Relaxed point defects in TiHf15O9N15 (R3)

Each is one defect in a periodic cell, named by the atoms that it adds and removes. Nearby atoms may have rearranged, and its site needn't be the most stable one. Unless it was free, the lattice is the bulk crystal's, which may come from another functional.

One N vacancy (Hf30N29O18Ti2, net moment 2.8 μB), relaxed in r2SCAN:
79
Lattice="7.1329 -4.1182 5.7083 -7.1329 -4.1182 5.7083 0 -8.2364 -5.7083" pbc="T T T"
Hf -0.013 -4.055 -2.776
O 1.615 -9.482 -2.407
O -1.872 -9.017 -2.412
O 0.283 -6.231 -2.405
N -3.467 -10.631 -0.717
N 3.8 -10.019 -0.716
N -0.354 -4.068 -0.735
N -0.255 -10.234 -0.506
N 1.858 -7.465 -0.502
N -1.6 -7.036 -0.504
Hf 3.758 -12.169 -0.177
Hf -5.233 -9.553 -0.207
Hf 1.775 -9.555 -0.196
Hf -2.023 -9.131 -0.199
Hf 0.25 -6.059 -0.187
Hf 1.535 -3.028 -0.166
Hf -0.002 -12.275 -0.004
Hf -3.489 -6.216 -0.015
Hf 3.493 -6.237 0.001
N 1.94 -11.592 0.645
N -3.912 -8.234 0.648
N 1.941 -4.902 0.653
O 5.463 -11.517 0.976
O -5.557 -11.336 0.988
O 0.107 -1.919 0.986
O -1.588 -9.248 1.872
O 1.67 -9.097 1.877
O -0.08 -6.383 1.884
N -0.339 -12.288 2.128
N 3.707 -6.52 2.131
N -3.333 -5.92 2.126
N -3.276 -12.362 2.223
N 5.251 -9.019 2.199
N -1.927 -3.343 2.232
Hf 0.25 -14.264 2.672
Hf 1.53 -11.261 2.665
Hf -3.383 -8.047 2.67
Hf -5.34 -5.45 2.656
Hf 1.872 -5.415 2.678
Hf 5.118 -5.021 2.681
Ti 0.005 -8.234 2.839
Hf -1.83 -11.07 3.032
Hf 5.304 -11.013 3.044
Hf 3.386 -8.419 3.035
Hf -1.527 -5.235 3.041
Hf -0.246 -2.282 3.05
Hf -5.027 -11.444 3.053
N 1.956 -13.12 3.498
N 3.351 -10.559 3.544
N -5.196 -7.488 3.516
N 3.277 -4.125 3.507
N -3.66 -9.971 3.578
N 0.354 -4.201 3.562
O 0.099 -10.074 3.816
O -1.652 -7.398 3.84
O 1.577 -7.233 3.829
O 5.562 -5.168 4.723
O -5.45 -5.003 4.729
O -0.075 -14.467 4.773
N -1.852 -11.57 5.085
N 3.854 -8.241 5.073
N -1.926 -4.907 5.075
Hf -1.578 -13.479 5.87
Hf -0.279 -10.397 5.883
Hf 2.096 -7.321 5.909
Hf -1.827 -6.875 5.911
Hf 5.294 -6.95 5.906
Hf -3.767 -4.313 5.897
O 1.609 -9.476 6.136
O -1.862 -9.01 6.146
O 0.275 -6.225 6.149
N -3.791 -6.455 6.426
N 3.461 -5.846 6.418
N -0.231 -10.291 8.006
N 1.85 -7.467 8.055
N -1.585 -7.035 8.066
Hf 3.499 -6.238 8.548
Hf -3.478 -6.223 8.556
Ti 0.01 -8.23 11.404
